Relaxed structures: Im-3m Nb(110) on Fm-3m Ir(111)

5 cells of Nb(110) on 6 of Ir(111), with [1-13] along [10-1]; the film is strained by +0.8% and −1.3% in the plane and +0.6% along its normal. The learned potential PET-MAD placed the film on the substrate, for up to three pairs of terminations. DFT then relaxed up to 6 Å on each side of the interface, with the rest of the substrate held and the rest of the film rigid, and the same atoms of each slab alone.

The interface (Ir36Nb25), relaxed in r2SCAN+rVV10:
61
Lattice="-5.4201 0 0 1.355 -7.0409 0 0 0 35.84" pbc="T T F"
Ir -2.706 -6.26 6.605
Ir 0.004 -6.26 6.605
Ir -4.061 -3.913 6.605
Ir -1.351 -3.913 6.605
Ir -2.706 -1.566 6.605
Ir 0.004 -1.566 6.605
Ir -4.062 -5.478 8.77
Ir -1.352 -5.478 8.77
Ir -2.707 -3.131 8.77
Ir 0.003 -3.131 8.77
Ir -4.062 -0.784 8.77
Ir -1.352 -0.784 8.77
Ir -2.71 -4.694 10.971
Ir 0 -4.694 10.971
Ir -4.065 -2.347 10.971
Ir -1.355 -2.347 10.971
Ir -2.71 0 10.971
Ir 0 0 10.971
Ir -2.695 -6.255 13.188
Ir 0.019 -6.25 13.182
Ir -4.056 -3.895 13.182
Ir -1.351 -3.905 13.183
Ir -2.699 -1.559 13.181
Ir 0.007 -1.566 13.183
Ir -1.33 -5.48 15.375
Ir -4.028 -5.439 15.367
Ir -2.707 -3.109 15.413
Ir -0.002 -3.134 15.383
Ir -4.076 -0.792 15.382
Ir -1.339 -0.762 15.37
Ir -4.049 -6.975 17.566
Ir -2.603 -4.661 17.628
Ir 0.034 -4.722 17.636
Ir -1.354 -2.285 17.642
Ir -2.712 -0.059 17.58
Ir -4.111 -2.356 17.715
Nb -1.077 -6.162 19.912
Nb -3.63 -4.892 19.92
Nb -0.527 -3.422 19.921
Nb -2.905 -1.991 19.943
Nb 0.003 -0.717 19.939
Nb -2.563 -6.944 22.271
Nb 0.397 -5.549 22.272
Nb -2.053 -4.14 22.295
Nb -4.447 -2.723 22.306
Nb -1.488 -1.313 22.28
Nb -1.078 -6.249 24.588
Nb -3.517 -4.84 24.588
Nb -0.536 -3.432 24.588
Nb -2.975 -2.024 24.588
Nb 0.006 -0.616 24.588
Nb -2.573 -6.951 26.944
Nb 0.408 -5.543 26.944
Nb -2.031 -4.135 26.944
Nb -4.47 -2.726 26.944
Nb -1.489 -1.318 26.944
Nb -1.087 -6.251 29.178
Nb -3.526 -4.843 29.178
Nb -0.545 -3.435 29.178
Nb -2.984 -2.026 29.178
Nb -0.003 -0.618 29.178

The strained slab of Im-3m Nb(110) alone (Nb25), relaxed in r2SCAN+rVV10:
25
Lattice="-5.4201 0 0 1.355 -7.0409 0 0 0 22.4" pbc="T T F"
Nb -1.034 -6.182 6.621
Nb -3.476 -4.772 6.621
Nb -0.493 -3.364 6.621
Nb -2.932 -1.957 6.621
Nb 0.048 -0.549 6.621
Nb -2.521 -6.884 8.871
Nb 0.46 -5.476 8.872
Nb -1.978 -4.068 8.872
Nb -4.418 -2.659 8.872
Nb -1.437 -1.251 8.872
Nb -1.023 -6.178 11.2
Nb -3.462 -4.77 11.2
Nb -0.481 -3.361 11.2
Nb -2.92 -1.953 11.2
Nb 0.061 -0.545 11.2
Nb -2.518 -6.88 13.556
Nb 0.463 -5.472 13.556
Nb -1.976 -4.064 13.556
Nb -4.415 -2.656 13.556
Nb -1.434 -1.247 13.556
Nb -1.032 -6.18 15.79
Nb -3.471 -4.772 15.79
Nb -0.49 -3.364 15.79
Nb -2.929 -1.956 15.79
Nb 0.052 -0.547 15.79
